Relaxed structures from a DFT study of these cases:
- a Si dangling bond (backed by one Ge, one O and one Si) with added O near the interface of HfO2/SiO2 on Si0.75Ge0.25(001) strained to Si
- a Si dangling bond (backed by one Ge, one O and one Si) near the interface of HfO2/SiO2 on Si0.75Ge0.25(001) strained to Si

They can include metastable forms and reference structures, such as a clean host or a free molecule. Learned potentials proposed many of the starting structures, and made any amorphous part.

A periodic cell (Ge22H3Hf33O131Si100, charge +2, net moment 1 μB), relaxed in r2SCAN:
289
Lattice="10.8885 0 0 0 10.8885 0 1.0626 -0.3853 38.1647" pbc="T T T"
O 2.84 2.772 0.134
Si 4.046 3.871 0.198
O 8.312 8.142 0.182
Si 9.476 9.277 0.174
Si 1.585 1.758 0.305
Si 1.998 7.054 0.257
Si 4.075 9.397 0.251
Si 7.502 1.806 0.449
Si 7.207 6.979 0.377
Si 9.147 3.577 0.451
Ge 2.827 0.058 1.544
Si 0.251 8.144 1.491
Si 8.512 0.062 1.629
Si 5.684 2.782 1.601
Si 3.064 5.512 1.637
Ge 5.587 8.187 1.633
Ge 8.308 5.379 1.736
Ge 0.053 2.762 1.773
Si 4.297 1.381 2.913
Si 9.811 6.793 2.931
Ge 7.019 9.621 2.948
Ge 1.554 4.215 2.975
Si 1.516 9.524 2.962
Si 6.913 4.092 3.131
Si 4.328 6.811 3.101
Si 9.756 1.297 3.173
Ge 8.402 8.16 4.349
Si 5.608 0.045 4.377
Ge 2.93 2.736 4.362
Si 8.338 2.716 4.436
Si 0.187 5.504 4.437
Si 2.905 8.203 4.373
Si 0.254 -0.043 4.468
Si 5.644 5.476 4.511
Si 1.558 6.849 5.745
Si 1.581 1.368 5.798
Si 6.969 1.366 5.75
Si 4.255 4.106 5.777
Si 9.726 4.096 5.779
Si 7.036 6.832 5.815
Si 9.738 9.518 5.766
Si 4.279 9.55 5.762
Ge 8.345 -0.006 7.145
Si 2.959 0.042 7.17
Si 0.204 2.733 7.164
Ge 5.602 2.714 7.156
Ge 2.894 5.474 7.169
Si 8.4 5.474 7.176
Ge 11.06 8.145 7.18
Si 5.652 8.196 7.167
Si 9.725 1.367 8.515
Ge 6.989 4.118 8.536
Si 4.308 6.818 8.533
Ge 1.565 9.566 8.538
Si 4.283 1.365 8.592
Si 1.535 4.098 8.556
Si 9.713 6.796 8.602
Si 6.996 9.531 8.569
Si 11.023 0.001 9.918
Si 2.942 2.789 9.92
Si 5.676 0.02 9.953
Ge 8.339 2.684 9.957
Si 11.086 5.441 9.961
Si 5.619 5.465 9.952
Ge 2.952 8.168 9.963
Si 8.352 8.18 9.957
Si 1.552 1.378 11.137
Si 9.685 4.097 11.274
Si 1.554 6.801 11.329
Si 6.965 6.828 11.286
Si 4.361 9.541 11.297
Si 6.987 1.334 11.409
Si 4.304 4.107 11.37
Si 9.687 9.544 11.357
Ge 2.93 0.079 12.55
Ge 11.034 2.637 12.574
Ge 8.305 5.448 12.709
Si 2.971 5.539 12.722
Si 11.09 8.175 12.691
Si 8.33 -0.029 12.815
Si 5.656 2.729 12.79
Ge 5.662 8.164 12.785
Ge 1.562 4.053 13.854
Si 1.628 9.562 13.916
Si 9.716 6.832 14.03
Si 4.271 1.32 14.08
Si 9.759 1.303 14.094
Si 6.983 4.089 14.195
Si 4.21 6.896 14.227
Ge 7.028 9.508 14.345
Si 2.607 2.503 15.286
Si 10.967 5.27 15.322
Si 0.526 0.145 15.352
Si 8.737 2.976 15.37
Si 3.23 8.739 15.416
Si 5.04 10.408 15.431
Si 5.824 5.742 15.49
O 1.538 1.367 15.742
Si 8.272 7.797 15.669
O 9.863 4.118 15.774
O 7.064 6.736 15.87
O 1.073 6.108 16.162
O 3.058 3.303 16.596
O 8.199 2.193 16.683
O 11.181 10.213 16.738
H 5.323 -0.034 16.822
O 5.1 5.415 16.895
O 2.507 8.701 16.888
O 8.926 8.049 17.129
Si 1.269 9.345 17.748
O 6.484 3.562 18.005
Si 7.856 2.715 18.195
Si 2.585 3.375 18.16
O 10 5.874 18.168
O 1.056 3.935 18.258
Si 5.316 4.644 18.305
Si 9.8 7.46 18.399
O 11.217 8.232 18.428
O 2.692 1.879 18.732
O 9.232 3.446 18.669
O 3.832 4.203 18.809
Si 10.506 4.477 18.843
O 1.934 10.268 18.883
O 7.405 1.502 19.127
O 5.96 5.567 19.457
Si 2.066 0.768 19.718
O 8.989 7.72 19.798
O 0.573 1.312 20.067
O 6.666 10.063 20.137
Si 7.526 0.539 20.418
O 10.733 4.742 20.402
O 9.131 0.278 20.558
O 2.94 0.577 21.049
Si 6.39 5.187 20.983
Si 10.38 1.044 21.217
O 7.832 4.522 21.23
Si 9.189 7.99 21.395
Hf 5.992 8.804 21.485
O 5.28 4.154 21.594
O 6.385 6.663 21.671
O 10.367 8.953 21.723
O 7.083 1.198 21.812
O 3.249 5.752 21.82
Hf 9.709 4.465 22.011
O 4.141 8.226 22.035
O 10.016 2.421 22.065
O 9.314 6.582 22.247
O 7.854 8.578 22.222
O 2.849 3.136 22.329
O 1.542 7.692 22.303
Si 3.885 4.361 22.355
O 11.02 0.277 22.494
Si 3.006 7.18 22.525
O 5.378 10.282 22.738
Hf 3.148 1.033 22.968
O 11.289 4.819 23.309
Hf 0.684 9.228 23.277
O 2.572 9.951 23.448
Hf 7.576 6.644 23.505
Hf 6.573 0.846 23.704
O 4.903 1.963 23.75
O 1.577 1.81 23.892
O 3.834 4.598 24.011
O 6.464 5.01 23.976
Hf 10.424 1.534 24.12
O 8.854 4.862 24.109
O 8.398 1.982 24.168
O 3.339 7.204 24.202
O 5.871 7.619 24.197
Hf 1.839 3.825 24.332
Hf 4.426 9.191 24.285
O 11.456 7.822 24.814
Hf 10.425 6.029 24.897
O 10.626 10.594 24.89
O 8.728 7.452 24.953
Hf 5.031 5.923 25.14
O 6.209 10.143 25.052
O 3.704 0.339 25.21
Hf 7.495 3.605 25.171
O 10.988 3.074 25.414
O 1.373 5.475 25.631
O 6.574 1.665 25.714
Hf 4.536 2.201 25.885
O 2.707 3.006 26.057
O 5.58 4.011 26.088
Hf 2.147 7.314 26.163
O 3.706 8.771 26.186
O 6.692 6.266 26.479
O 3.752 6.022 26.666
O 8.593 9.762 26.681
O 9.779 5.984 26.77
Hf 6.809 -0.256 26.916
Hf 8.287 7.581 26.943
Hf 10.511 10.414 26.939
O 1.442 0.772 27.007
O 1.267 9.113 27.023
O 7.985 3.748 27.066
Hf 3.008 10.472 27.054
O 9.912 1.447 27.183
Hf 0.924 2.711 27.304
O 4.676 0.883 27.512
O 6.488 8.8 27.714
Hf 6.496 4.907 28.044
O 1.926 6.892 28.227
O 9.962 7.933 28.18
O 7.254 1.118 28.353
O 10.377 3.901 28.365
Hf 8.862 2.484 28.526
O 2.227 3.78 28.477
O 4.889 3.651 28.604
Hf 3.362 5.463 28.64
O 8.01 6.158 28.708
Hf 9.942 5.844 28.899
O 5.208 6.374 29.006
O 2.757 9.705 29.015
O 10.606 10.324 29.029
Hf 0.822 8.503 29.124
Hf 5.583 1.867 29.349
O 0.91 1.855 29.511
Hf 5.756 8.312 29.538
O 7.28 3.454 29.559
O 5.389 10.459 29.809
O 3.719 1.49 30.063
Hf 2.346 2.954 30.348
O 11.051 6.931 30.278
O 9.257 1.866 30.433
O 2.891 5.106 30.536
O 7.372 8.19 30.524
Hf 10.883 0.479 30.732
Hf 3.587 10.343 30.663
O 9.518 4.649 30.9
O 4.389 8.45 31.048
O 0.917 9.352 31.039
O 5.843 2.479 31.396
Hf 7.913 3.224 31.535
O 1.935 0.844 31.765
O 1.045 3.678 31.808
Si 10.564 4.491 32.107
Si 7.695 8.398 32.09
O 3.49 3.37 32.226
O 7.063 4.911 32.231
Hf 11.145 7.853 32.267
O 9.87 0.076 32.435
O 2.374 7.202 32.419
O 9.154 7.841 32.38
O 7.438 9.946 32.465
Hf 2.497 5.174 32.591
Si 4.819 2.588 32.659
O 7.799 1.704 32.811
O 11.215 5.801 32.781
O 6.485 7.58 32.91
O 3.21 9.827 32.864
Si 8.395 0.234 33.064
Si 2.74 0.463 33.142
O 4.248 1.118 33.077
O 4.708 5.929 33.096
Hf 4.043 7.941 33.093
O 9.753 3.57 33.219
Si 6.356 5.928 33.228
O 5.427 3.315 33.998
O 11.202 8.698 34.084
O 1.916 0.768 34.469
O 2.413 5.165 34.573
O 8.253 0.041 34.699
O 7.168 5.828 34.655
Si 9.966 3.42 34.862
O 3.409 7.59 34.98
O 11.491 2.877 35.233
O 8.789 2.49 35.444
O 9.624 4.893 35.433
O 9.253 7.454 35.419
O 3.476 2.534 35.518
Si 5.101 2.786 35.506
Si 10.758 8.114 35.498
Si 1.942 1.958 35.566
Si 8.477 6.043 35.587
Si 2.429 6.426 35.569
Si 7.793 1.224 35.685
O 6.182 1.561 35.678
O 11.819 6.966 35.917
O 5.433 3.782 36.778
O 10.799 9.201 36.761
O 1.839 1.272 37.049
O 2.846 5.842 37.054
O 7.864 5.971 37.109
O 8.1 0.746 37.206
H 5.79 9.589 37.216
H 10.748 3.668 37.332
O 4.026 7.908 37.98

A periodic cell (Ge22H3Hf33O131Si100, net moment 1 μB), relaxed in r2SCAN:
289
Lattice="10.8885 0 0 0 10.8885 0 1.0626 -0.3853 38.1647" pbc="T T T"
O 2.808 2.728 0.111
Si 4.016 3.823 0.231
O 8.271 8.105 0.158
Si 9.444 9.232 0.204
Si 1.554 1.714 0.323
Si 1.958 7.012 0.283
Si 4.028 9.354 0.297
Si 7.169 6.942 0.399
Si 7.464 1.761 0.48
Si 9.101 3.532 0.496
Si 0.2 8.085 1.507
Ge 2.775 0.016 1.558
Si 8.466 0.007 1.64
Si 5.634 2.722 1.618
Si 3.019 5.46 1.645
Ge 5.543 8.131 1.642
Ge 8.252 5.344 1.748
Ge 10.908 2.703 1.776
Si 4.244 1.329 2.95
Ge 1.507 4.164 3.006
Si 9.759 6.742 2.972
Si 1.466 9.472 2.98
Ge 6.971 9.567 2.977
Si 6.862 4.041 3.145
Si 4.28 6.758 3.118
Si 9.711 1.244 3.183
Si 5.555 -0.014 4.392
Ge 2.875 2.683 4.378
Si 8.285 2.657 4.442
Si 2.852 8.145 4.385
Ge 8.345 8.107 4.367
Si 0.142 5.45 4.456
Si 5.587 5.416 4.527
Si 0.195 10.786 4.483
Si 1.522 1.311 5.817
Si 6.915 1.31 5.772
Si 9.667 4.034 5.795
Si 4.198 4.05 5.806
Si 1.508 6.797 5.775
Si 6.977 6.772 5.836
Si 4.222 9.49 5.783
Si 9.679 9.463 5.794
Ge 8.287 -0.061 7.169
Si 2.894 -0.022 7.184
Ge 5.548 2.657 7.175
Si 11.022 2.666 7.182
Ge 2.839 5.417 7.195
Si 8.337 5.405 7.19
Si 5.586 8.129 7.187
Ge 11 8.086 7.2
Si 4.216 1.306 8.601
Si 9.663 1.306 8.56
Si 1.458 4.042 8.57
Ge 6.929 4.059 8.574
Si 9.652 6.723 8.616
Si 4.251 6.755 8.577
Ge 1.496 9.51 8.57
Si 6.935 9.461 8.585
Si 2.853 2.719 9.918
Si 10.955 -0.069 9.963
Si 5.607 -0.045 9.952
Ge 8.288 2.639 10.001
Si 5.559 5.399 9.999
Si 11.012 5.376 9.992
Ge 2.874 8.1 9.991
Si 8.28 8.089 9.967
Si 1.466 1.338 11.178
Si 6.933 6.74 11.349
Si 4.289 9.484 11.304
Si 6.911 1.269 11.412
Si 4.19 4.041 11.373
Si 9.629 4.048 11.352
Si 1.47 6.737 11.373
Si 9.614 9.43 11.376
Ge 2.864 0.021 12.549
Ge 10.993 2.603 12.647
Si 5.528 2.648 12.757
Ge 8.277 5.395 12.82
Si 2.87 5.455 12.758
Ge 5.591 8.11 12.779
Si 10.999 8.083 12.763
Si 8.241 10.751 12.786
Si 1.558 9.518 13.919
Ge 1.47 4.044 14.014
Si 9.678 1.164 14.054
Si 4.181 1.251 14.1
Si 6.819 3.989 14.171
Si 4.145 6.837 14.214
Si 9.705 6.766 14.245
Ge 6.927 9.453 14.354
Si 2.573 2.444 15.317
Si 8.486 2.73 15.27
Si 0.467 0.099 15.368
Si 3.157 8.678 15.403
Si 4.958 10.347 15.435
O 9.532 3.943 15.536
Si 10.756 5.01 15.482
Si 5.743 5.681 15.492
Si 8.138 7.806 15.691
O 1.457 1.336 15.757
O 6.976 6.681 15.871
O 3.084 3.19 16.641
O 8.131 1.999 16.674
H 5.231 -0.106 16.832
O 2.363 8.522 16.849
O 11.142 10.182 16.771
O 5.026 5.355 16.908
O 11.323 5.127 16.963
O 8.693 8.183 17.174
Si 1.18 9.235 17.747
O 6.737 3.722 17.905
Si 8.03 2.759 18.125
Si 2.739 3.17 18.246
Si 5.431 4.593 18.283
O 9.553 5.939 18.313
O 9.483 3.404 18.423
Si 9.554 7.518 18.421
O 11.062 8.144 18.369
Si 10.681 4.608 18.506
O 1.302 3.723 18.64
O 2.875 1.608 18.672
O 4.075 3.912 18.849
O 1.92 10.069 18.916
O 7.491 1.694 19.204
O 5.971 5.593 19.435
Si 2.133 0.605 19.684
O 8.841 7.958 19.84
O 0.66 1.214 20.002
O 6.694 10.185 20.142
O 10.768 4.923 20.165
Si 7.58 0.65 20.421
O 9.173 0.331 20.558
Si 6.467 5.239 20.938
O 2.971 0.478 21.056
Si 10.457 1.091 21.155
O 7.915 4.584 21.17
Si 9.179 8.097 21.415
Hf 6.054 8.873 21.453
O 5.372 4.217 21.602
O 6.468 6.721 21.636
O 10.399 9.006 21.736
O 7.138 1.265 21.837
Hf 9.859 4.584 21.773
O 3.302 5.791 21.799
O 10.126 2.506 21.962
O 4.215 8.263 22.044
O 9.344 6.653 22.211
O 2.937 3.156 22.274
Si 3.954 4.397 22.317
O 1.606 7.756 22.272
O 7.87 8.672 22.292
O 11.068 0.335 22.463
Si 3.061 7.221 22.504
O 5.411 10.332 22.731
Hf 3.21 1.053 22.934
O 11.338 4.865 23.24
Hf 0.736 9.281 23.261
Hf 7.62 6.656 23.484
O 2.625 9.984 23.466
Hf 6.623 0.877 23.705
O 4.955 1.996 23.747
O 1.641 1.857 23.85
Hf 10.472 1.605 24.041
O 3.878 4.63 23.978
O 6.501 5.032 23.96
O 8.453 2.028 24.145
O 8.892 4.92 24.116
O 3.376 7.233 24.185
O 5.911 7.628 24.202
Hf 1.887 3.869 24.279
Hf 4.483 9.211 24.27
O 11.496 7.869 24.786
O 10.671 -0.213 24.861
Hf 10.461 6.061 24.852
O 8.768 7.493 24.933
O 6.257 10.16 25.046
Hf 7.562 3.651 25.138
Hf 5.069 5.944 25.123
O 3.758 0.374 25.211
O 11.038 3.118 25.372
O 1.414 5.511 25.584
O 6.629 1.689 25.706
Hf 4.583 2.236 25.867
O 2.753 3.049 26.02
O 5.631 4.043 26.078
Hf 2.181 7.348 26.136
O 3.744 8.799 26.174
O 6.734 6.298 26.468
O 3.784 6.049 26.648
O 9.835 6.028 26.744
O 8.647 9.799 26.668
Hf 6.862 -0.22 26.902
Hf 8.334 7.609 26.918
Hf 10.562 10.471 26.902
O 1.496 0.815 26.995
O 1.303 9.151 27.004
Hf 3.057 10.504 27.04
O 8.028 3.778 27.052
O 9.964 1.497 27.176
Hf 0.965 2.753 27.261
O 4.723 0.918 27.506
O 6.535 8.839 27.708
Hf 6.536 4.932 28.021
O 1.955 6.921 28.203
O 9.992 7.958 28.18
O 7.299 1.149 28.349
O 10.424 3.938 28.345
Hf 8.906 2.524 28.517
O 2.267 3.803 28.451
O 4.926 3.682 28.591
Hf 3.395 5.492 28.62
O 8.052 6.177 28.689
Hf 9.984 5.878 28.88
O 5.239 6.406 28.986
O 2.795 9.734 29.007
O 10.646 10.358 29.002
Hf 0.85 8.534 29.109
Hf 5.619 1.897 29.338
O 0.938 1.886 29.501
Hf 5.782 8.34 29.523
O 7.312 3.479 29.55
O 5.426 10.492 29.806
O 3.749 1.52 30.045
Hf 2.374 2.982 30.328
O 11.09 6.954 30.265
O 9.291 1.894 30.421
O 2.915 5.131 30.515
O 7.389 8.195 30.515
Hf 10.911 0.504 30.714
Hf 3.624 10.372 30.658
O 9.545 4.668 30.892
O 4.422 8.479 31.042
O 0.929 9.374 31.027
O 5.866 2.508 31.391
Hf 7.941 3.246 31.529
O 1.96 0.861 31.746
O 1.071 3.7 31.794
Si 10.588 4.507 32.102
Si 7.716 8.407 32.08
O 3.515 3.394 32.208
O 7.084 4.929 32.223
Hf 11.167 7.877 32.269
O 9.893 0.093 32.416
O 2.396 7.225 32.407
O 9.177 7.851 32.357
O 7.466 9.958 32.444
Hf 2.52 5.193 32.58
Si 4.839 2.609 32.656
O 7.822 1.714 32.783
O 11.239 5.821 32.769
O 6.51 7.595 32.909
O 3.226 9.843 32.856
O 4.263 1.133 33.049
Si 8.419 0.247 33.052
Si 2.754 0.48 33.131
O 4.728 5.948 33.075
Hf 4.059 7.958 33.096
O 9.777 3.584 33.211
Si 6.376 5.941 33.225
O 5.429 3.325 34.007
O 11.192 8.707 34.089
O 1.919 0.775 34.45
O 2.44 5.172 34.553
O 8.268 0.05 34.681
O 7.172 5.828 34.651
Si 9.976 3.421 34.864
O 3.422 7.587 34.97
O 11.499 2.875 35.228
O 8.789 2.489 35.416
O 9.628 4.893 35.426
O 9.251 7.445 35.409
O 3.478 2.521 35.502
Si 5.103 2.778 35.519
Si 10.754 8.109 35.508
O 6.188 1.551 35.65
Si 1.944 1.945 35.575
Si 8.475 6.037 35.603
Si 2.44 6.421 35.571
Si 7.801 1.221 35.684
O 11.823 6.954 35.879
O 5.425 3.747 36.803
O 10.793 9.166 36.784
O 1.831 1.24 37.039
O 2.833 5.824 37.048
O 7.849 5.947 37.107
O 8.102 0.74 37.196
H 5.747 9.549 37.261
H 10.674 3.594 37.353
O 3.972 7.876 37.997

A periodic cell (Ge22H3Hf33O131Si100, charge -1), relaxed in r2SCAN:
289
Lattice="10.8885 0 0 0 10.8885 0 1.0626 -0.3853 38.1647" pbc="T T T"
O 2.808 2.725 0.092
O 8.271 8.101 0.139
Si 4.015 3.819 0.239
Si 9.443 9.229 0.213
Si 1.557 1.71 0.33
Si 1.958 7.012 0.294
Si 4.027 9.35 0.306
Si 7.168 6.942 0.408
Si 7.462 1.76 0.492
Si 9.098 3.529 0.504
Si 0.198 8.083 1.512
Ge 2.775 0.014 1.562
Si 8.464 0.002 1.644
Si 5.631 2.719 1.622
Si 3.019 5.457 1.648
Ge 5.543 8.128 1.645
Ge 8.251 5.345 1.75
Ge 10.91 2.7 1.775
Si 4.243 1.327 2.96
Ge 1.507 4.16 3.014
Si 9.758 6.74 2.983
Si 1.466 9.469 2.986
Ge 6.97 9.564 2.987
Si 6.862 4.039 3.149
Si 4.281 6.754 3.124
Si 9.713 1.241 3.186
Si 5.555 -0.017 4.395
Ge 2.874 2.681 4.381
Si 8.286 2.654 4.442
Si 2.853 8.142 4.387
Ge 8.344 8.105 4.371
Si 0.144 5.449 4.458
Si 5.587 5.413 4.531
Si 0.195 10.784 4.487
Si 1.522 1.308 5.823
Si 6.916 1.309 5.778
Si 4.198 4.048 5.812
Si 9.668 4.032 5.799
Si 1.508 6.796 5.782
Si 6.976 6.769 5.843
Si 4.222 9.488 5.789
Si 9.68 9.462 5.802
Ge 8.289 -0.06 7.169
Si 2.893 -0.024 7.186
Ge 5.548 2.655 7.173
Si 11.022 2.664 7.183
Ge 2.84 5.417 7.194
Si 8.337 5.402 7.192
Si 5.585 8.126 7.189
Ge 11.001 8.084 7.2
Si 4.217 1.304 8.604
Si 9.664 1.305 8.568
Si 1.458 4.041 8.572
Ge 6.929 4.056 8.579
Si 9.653 6.721 8.621
Si 4.25 6.753 8.585
Ge 1.496 9.507 8.577
Si 6.937 9.461 8.587
Si 5.609 -0.046 9.949
Si 2.853 2.717 9.914
Si 10.957 -0.07 9.959
Ge 8.291 2.642 9.997
Si 5.56 5.397 9.995
Si 11.012 5.374 9.992
Ge 2.875 8.099 9.989
Si 8.28 8.089 9.965
Si 1.465 1.339 11.181
Si 4.29 9.487 11.306
Si 6.913 1.27 11.411
Si 4.189 4.04 11.373
Si 9.63 4.048 11.359
Si 1.47 6.735 11.376
Si 6.934 6.738 11.352
Si 9.614 9.43 11.377
Ge 2.87 0.023 12.531
Ge 10.994 2.604 12.632
Si 5.527 2.645 12.75
Si 2.868 5.45 12.755
Ge 8.281 5.4 12.809
Ge 5.591 8.111 12.765
Si 10.999 8.085 12.76
Si 8.242 10.753 12.784
Si 1.562 9.524 13.912
Ge 1.467 4.04 14.021
Si 4.181 1.249 14.098
Si 9.679 1.171 14.054
Si 6.82 3.99 14.163
Si 4.148 6.835 14.207
Si 9.707 6.771 14.252
Ge 6.927 9.452 14.353
Si 2.58 2.44 15.298
Si 8.488 2.739 15.254
Si 0.472 0.106 15.351
Si 3.162 8.678 15.386
Si 4.956 10.34 15.421
Si 10.754 5.015 15.464
Si 5.747 5.683 15.473
O 9.522 3.954 15.559
Si 8.134 7.811 15.673
O 1.466 1.334 15.766
O 6.975 6.683 15.879
O 3.095 3.185 16.632
O 8.128 2.008 16.666
H 5.216 -0.113 16.823
O 2.365 8.525 16.841
O 11.14 10.188 16.763
O 5.033 5.351 16.898
O 11.315 5.133 16.958
O 8.689 8.181 17.169
Si 1.179 9.239 17.725
O 6.745 3.726 17.932
Si 8.039 2.761 18.113
Si 2.744 3.173 18.226
Si 5.43 4.598 18.271
O 9.556 5.943 18.336
O 9.489 3.405 18.433
Si 9.555 7.524 18.406
O 11.061 8.153 18.367
Si 10.688 4.612 18.487
O 1.31 3.727 18.634
O 2.881 1.615 18.675
O 4.076 3.916 18.846
O 1.915 10.07 18.909
O 7.512 1.69 19.198
O 5.96 5.601 19.434
Si 2.131 0.606 19.667
O 8.843 7.967 19.838
O 0.66 1.216 19.997
O 6.697 10.187 20.143
O 10.781 4.916 20.162
Si 7.585 0.652 20.415
O 9.174 0.322 20.578
Si 6.463 5.238 20.927
O 2.964 0.478 21.05
Si 10.463 1.089 21.152
O 7.913 4.586 21.171
Si 9.178 8.094 21.409
Hf 6.057 8.867 21.44
O 5.372 4.215 21.602
O 6.463 6.716 21.638
O 7.134 1.27 21.831
Hf 9.862 4.583 21.754
O 3.301 5.792 21.799
O 10.391 9.006 21.754
O 10.129 2.501 21.966
O 4.218 8.263 22.053
O 9.344 6.649 22.209
O 2.933 3.158 22.273
Si 3.953 4.397 22.312
O 1.608 7.758 22.274
O 7.865 8.664 22.29
O 11.083 0.336 22.46
Si 3.062 7.221 22.505
O 5.418 10.326 22.726
Hf 3.204 1.052 22.919
O 11.334 4.863 23.24
Hf 0.738 9.284 23.263
Hf 7.619 6.649 23.477
O 2.63 9.985 23.466
Hf 6.622 0.876 23.693
O 4.95 1.99 23.74
O 1.644 1.858 23.852
Hf 10.473 1.608 24.032
O 3.878 4.627 23.976
O 6.499 5.026 23.961
O 8.454 2.025 24.144
O 8.888 4.921 24.126
O 3.375 7.23 24.187
O 5.911 7.622 24.207
Hf 1.886 3.87 24.274
Hf 4.487 9.208 24.264
Hf 10.46 6.062 24.847
O 11.496 7.871 24.788
O 10.671 -0.211 24.859
O 8.765 7.492 24.929
O 6.259 10.158 25.042
Hf 7.562 3.649 25.137
Hf 5.069 5.94 25.123
O 3.759 0.371 25.216
O 11.038 3.115 25.371
O 1.413 5.511 25.581
O 6.626 1.688 25.7
Hf 4.58 2.232 25.859
O 2.752 3.05 26.019
O 5.63 4.04 26.081
Hf 2.182 7.347 26.135
O 3.744 8.797 26.172
O 6.733 6.298 26.47
O 3.783 6.047 26.647
O 9.836 6.031 26.742
O 8.649 9.799 26.666
Hf 6.864 -0.217 26.896
Hf 8.334 7.607 26.913
Hf 10.564 10.471 26.9
O 1.498 0.814 26.995
O 1.305 9.152 27.005
Hf 3.06 10.503 27.04
O 8.028 3.778 27.052
O 9.965 1.497 27.177
Hf 0.967 2.753 27.258
O 4.723 0.922 27.506
O 6.532 8.845 27.706
Hf 6.536 4.932 28.022
O 1.957 6.922 28.202
O 9.992 7.96 28.178
O 7.3 1.152 28.345
O 10.425 3.94 28.341
O 2.267 3.805 28.449
Hf 8.907 2.525 28.517
O 4.926 3.689 28.598
Hf 3.397 5.493 28.622
O 8.053 6.177 28.688
Hf 9.985 5.879 28.879
O 5.239 6.41 28.986
O 2.797 9.735 29.01
O 10.647 10.359 29.001
Hf 0.85 8.535 29.11
Hf 5.619 1.898 29.339
O 0.938 1.888 29.5
Hf 5.78 8.345 29.522
O 7.314 3.48 29.55
O 5.429 10.499 29.809
O 3.748 1.523 30.041
Hf 2.374 2.985 30.328
O 11.091 6.954 30.261
O 9.292 1.894 30.419
O 2.914 5.132 30.514
O 7.388 8.198 30.512
Hf 10.912 0.505 30.715
Hf 3.626 10.377 30.661
O 9.547 4.668 30.889
O 4.423 8.483 31.04
O 0.926 9.374 31.028
O 5.864 2.511 31.39
Hf 7.942 3.248 31.531
O 1.96 0.86 31.743
O 1.071 3.699 31.794
Si 10.588 4.507 32.103
Si 7.716 8.406 32.078
O 3.515 3.394 32.206
O 7.083 4.931 32.22
O 9.177 7.848 32.348
Hf 11.169 7.878 32.276
O 9.893 0.094 32.414
O 2.396 7.225 32.405
O 7.469 9.957 32.443
Hf 2.52 5.193 32.585
Si 4.839 2.61 32.658
O 7.821 1.711 32.775
O 11.24 5.821 32.766
O 6.511 7.595 32.907
O 3.222 9.843 32.854
O 4.263 1.129 33.037
Si 8.419 0.247 33.054
Si 2.752 0.48 33.132
O 4.728 5.95 33.073
Hf 4.057 7.958 33.102
O 9.774 3.584 33.208
Si 6.376 5.941 33.227
O 5.428 3.323 34.007
O 11.185 8.71 34.088
O 1.916 0.775 34.446
O 2.445 5.175 34.552
O 7.172 5.827 34.65
O 8.266 0.052 34.679
Si 9.975 3.421 34.867
O 3.419 7.587 34.966
O 11.499 2.874 35.219
O 8.784 2.489 35.405
O 9.626 4.895 35.419
O 9.247 7.445 35.398
O 3.476 2.52 35.488
Si 5.102 2.778 35.525
Si 10.748 8.111 35.513
O 6.186 1.547 35.642
Si 1.943 1.943 35.58
Si 8.473 6.038 35.61
Si 2.439 6.421 35.579
Si 7.799 1.22 35.691
O 11.818 6.951 35.863
O 5.426 3.746 36.802
O 10.794 9.164 36.785
O 1.834 1.236 37.036
O 2.828 5.828 37.051
O 7.847 5.946 37.108
O 8.104 0.744 37.197
H 5.745 9.543 37.267
H 10.657 3.579 37.35
O 3.971 7.874 37.992
